Relaxed structures: P63mc MoN(10-10) on Fm-3m Al(100)

1 cell of MoN(10-10) on 4 of Al(100), with [1-210] along [011]; the film is strained by −0.2% and −1.9% in the plane and +1.7% along its normal. The learned potential PET-MAD placed the film on the substrate, for up to three pairs of terminations. DFT then relaxed up to 6 Å on each side of the interface, with the rest of the substrate held and the rest of the film rigid, and the same atoms of each slab alone.

The interface (24 Al, 24 Mo and 24 N atoms), relaxed in r2SCAN+rVV10:
72
Lattice="5.6254 0 0 0 5.6254 0 0 0 40.32" pbc="T T F"
Al 1.404 1.403 7.398
Al 4.217 1.403 7.398
Al 1.404 4.216 7.398
Al 4.217 4.216 7.398
Al 2.81 2.811 9.428
Al 5.623 2.811 9.428
Al 2.81 5.624 9.428
Al 5.623 5.624 9.428
Al 1.406 1.406 11.442
Al 4.219 1.406 11.442
Al 1.406 4.219 11.442
Al 4.219 4.219 11.442
Al 2.81 0 13.45
Al 5.622 0.001 13.453
Al 2.811 2.813 13.46
Al 5.624 2.815 13.462
Al 1.403 1.417 15.478
Al 4.215 1.399 15.472
Al 1.402 4.236 15.49
Al 4.215 4.218 15.488
Al 2.804 2.821 17.416
Al 5.615 2.811 17.422
Al 2.802 0.025 17.488
Al 0.013 5.624 17.496
N 1.406 0.06 18.889
N 4.22 5.55 18.858
Mo 2.983 1.462 19.766
Mo 5.473 1.454 19.783
Mo 0.081 4.229 19.925
Mo 2.748 4.233 19.913
N 1.414 2.749 20.638
N 4.224 2.875 20.66
N 0.013 0.077 21.464
N 2.808 0.146 21.456
Mo 1.468 4.272 22.16
Mo 4.171 4.272 22.194
Mo 4.282 1.443 22.412
Mo 1.353 1.465 22.393
N 2.814 2.921 23.162
N 0.014 2.985 23.161
N 1.418 5.573 23.921
N 4.234 5.604 23.985
Mo 0.051 1.447 24.67
Mo 2.785 1.435 24.664
Mo 0.054 4.259 24.949
Mo 2.781 4.248 24.955
N 1.424 2.766 25.701
N 4.232 2.767 25.661
N 2.828 0.129 26.46
N 0.038 0.201 26.462
Mo 1.377 4.301 27.212
Mo 4.307 4.298 27.182
Mo 1.498 1.486 27.488
Mo 4.194 1.489 27.459
N 0.024 2.912 28.21
N 2.844 2.989 28.216
N 1.433 5.613 28.999
N 4.25 5.609 28.984
Mo 0.012 1.429 29.809
Mo 2.854 1.441 29.797
Mo 0.025 4.298 29.933
Mo 2.841 4.307 29.943
N 1.432 2.844 30.656
N 4.247 2.849 30.661
N 0.032 0.042 31.679
N 2.845 0.091 31.695
Mo 1.382 1.576 32.23
Mo 4.305 1.576 32.235
Mo 1.466 4.223 32.199
Mo 4.223 4.224 32.202
N 2.842 2.822 32.971
N 0.031 2.887 32.993

The strained slab of P63mc MoN(10-10) alone (24 Mo and 24 N atoms), relaxed in r2SCAN+rVV10:
48
Lattice="5.6254 0 0 0 5.6254 0 0 0 26.88" pbc="T T F"
N 1.4 0.075 6.527
N 4.211 5.578 6.495
Mo 2.91 1.34 7.262
Mo 5.515 1.341 7.265
Mo 0.036 4.318 7.35
Mo 2.763 4.313 7.35
N 1.398 2.784 7.75
N 4.212 2.882 7.886
N 2.807 0.07 8.881
N 5.613 0.058 8.887
Mo 1.408 4.229 9.581
Mo 4.201 4.244 9.584
Mo 1.385 1.451 9.679
Mo 4.221 1.454 9.734
N 2.793 2.928 10.54
N 0.002 2.951 10.537
N 1.399 5.587 11.285
N 4.213 5.614 11.351
Mo 2.766 1.44 12.033
Mo 0.032 1.451 12.038
Mo 0.035 4.264 12.317
Mo 2.761 4.253 12.324
N 4.213 2.772 13.029
N 1.405 2.771 13.069
N 2.808 0.134 13.829
N 0.019 0.206 13.83
Mo 1.358 4.306 14.58
Mo 4.288 4.302 14.551
Mo 4.174 1.494 14.827
Mo 1.478 1.49 14.857
N 0.005 2.916 15.579
N 2.825 2.994 15.585
N 1.413 5.618 16.368
N 4.231 5.614 16.352
Mo 2.834 1.446 17.166
Mo 5.618 1.434 17.178
Mo 0.006 4.303 17.301
Mo 2.822 4.312 17.311
N 1.413 2.849 18.025
N 4.228 2.854 18.03
N 0.012 0.047 19.047
N 2.826 0.095 19.064
Mo 1.363 1.581 19.599
Mo 4.286 1.581 19.603
Mo 1.447 4.228 19.568
Mo 4.204 4.228 19.571
N 2.823 2.827 20.339
N 0.012 2.891 20.361

The interface (24 Al, 24 Mo and 24 N atoms), relaxed in r2SCAN+rVV10:
72
Lattice="5.6254 0 0 0 5.6254 0 0 0 40.32" pbc="T T F"
Al 1.404 1.403 7.399
Al 4.217 1.403 7.399
Al 1.404 4.216 7.399
Al 4.217 4.216 7.399
Al 2.81 2.811 9.429
Al 5.623 2.811 9.429
Al 2.81 5.624 9.429
Al 5.623 5.624 9.429
Al 1.406 1.406 11.443
Al 4.219 1.406 11.443
Al 1.406 4.219 11.443
Al 4.219 4.219 11.443
Al 0 0 13.462
Al 2.813 0 13.461
Al 0.001 2.814 13.454
Al 2.812 2.814 13.452
Al 1.408 1.42 15.474
Al 4.219 1.4 15.478
Al 1.407 4.226 15.489
Al 4.219 4.207 15.49
Al 0.004 0.007 17.419
Al 2.816 0.004 17.42
Al 2.821 2.801 17.492
Al 5.612 2.818 17.494
N 4.216 2.76 18.891
N 1.404 2.901 18.859
Mo 0.155 1.367 19.778
Mo 2.644 1.363 19.773
Mo 2.884 4.216 19.921
Mo 5.542 4.217 19.92
N 4.217 0.077 20.647
N 1.4 5.569 20.655
N 2.82 2.689 21.468
N 5.612 2.733 21.456
Mo 1.435 4.179 22.196
Mo 4.187 4.174 22.166
Mo 1.348 1.378 22.409
Mo 4.267 1.357 22.398
N 0 5.478 23.174
N 2.806 5.518 23.153
N 4.215 2.899 23.948
N 1.391 2.818 23.964
Mo 2.862 1.379 24.657
Mo 5.557 1.383 24.686
Mo 2.748 4.196 24.933
Mo 0.052 4.192 24.963
N 4.193 0.023 25.685
N 1.404 0.094 25.682
N 2.792 2.661 26.446
N 5.6 2.657 26.485
Mo 4.152 4.142 27.19
Mo 1.418 4.153 27.196
Mo 1.421 1.341 27.475
Mo 4.148 1.329 27.481
N 2.789 5.487 28.238
N 5.598 5.512 28.199
N 4.189 2.817 28.991
N 1.386 2.862 28.996
Mo 0.009 1.388 29.793
Mo 2.75 1.385 29.807
Mo 5.564 4.147 29.938
Mo 2.825 4.143 29.951
N 1.377 5.577 30.655
N 4.197 5.624 30.666
N 2.792 2.74 31.717
N 5.6 2.782 31.685
Mo 1.333 1.254 32.219
Mo 4.247 1.251 32.24
Mo 1.399 4.231 32.21
Mo 4.174 4.233 32.212
N 2.788 0.011 32.974
N 5.6 5.572 32.995

The strained slab of P63mc MoN(10-10) alone (24 Mo and 24 N atoms), relaxed in r2SCAN+rVV10:
48
Lattice="5.6254 0 0 0 5.6254 0 0 0 26.88" pbc="T T F"
N 4.226 2.748 6.527
N 1.413 2.874 6.494
Mo 0.124 1.486 7.256
Mo 2.706 1.484 7.268
Mo 5.572 4.139 7.349
Mo 2.878 4.137 7.352
N 4.226 0.053 7.791
N 1.411 5.559 7.878
N 0.005 2.761 8.881
N 2.818 2.764 8.889
Mo 1.408 4.212 9.581
Mo 4.227 4.221 9.585
Mo 1.402 1.379 9.729
Mo 4.234 1.373 9.69
N 0.008 5.512 10.548
N 2.818 5.516 10.529
N 1.406 2.811 11.332
N 4.228 2.893 11.312
Mo 2.876 1.381 12.023
Mo 5.571 1.384 12.053
Mo 0.066 4.194 12.329
Mo 2.762 4.197 12.299
N 1.418 0.096 13.049
N 4.207 0.024 13.052
N 2.806 2.663 13.812
N 5.614 2.659 13.851
Mo 4.167 4.143 14.556
Mo 1.432 4.155 14.562
Mo 1.435 1.342 14.841
Mo 4.162 1.331 14.847
N 2.803 5.488 15.604
N 5.612 5.513 15.565
N 4.203 2.818 16.358
N 1.4 2.864 16.362
Mo 0.023 1.39 17.159
Mo 2.764 1.387 17.173
Mo 2.839 4.144 17.317
Mo 5.579 4.149 17.304
N 4.211 0.001 18.033
N 1.391 5.578 18.021
N 2.806 2.742 19.083
N 5.614 2.784 19.051
Mo 1.347 1.255 19.585
Mo 4.261 1.252 19.606
Mo 1.413 4.232 19.576
Mo 4.188 4.234 19.578
N 2.802 0.012 20.34
N 5.615 5.574 20.361
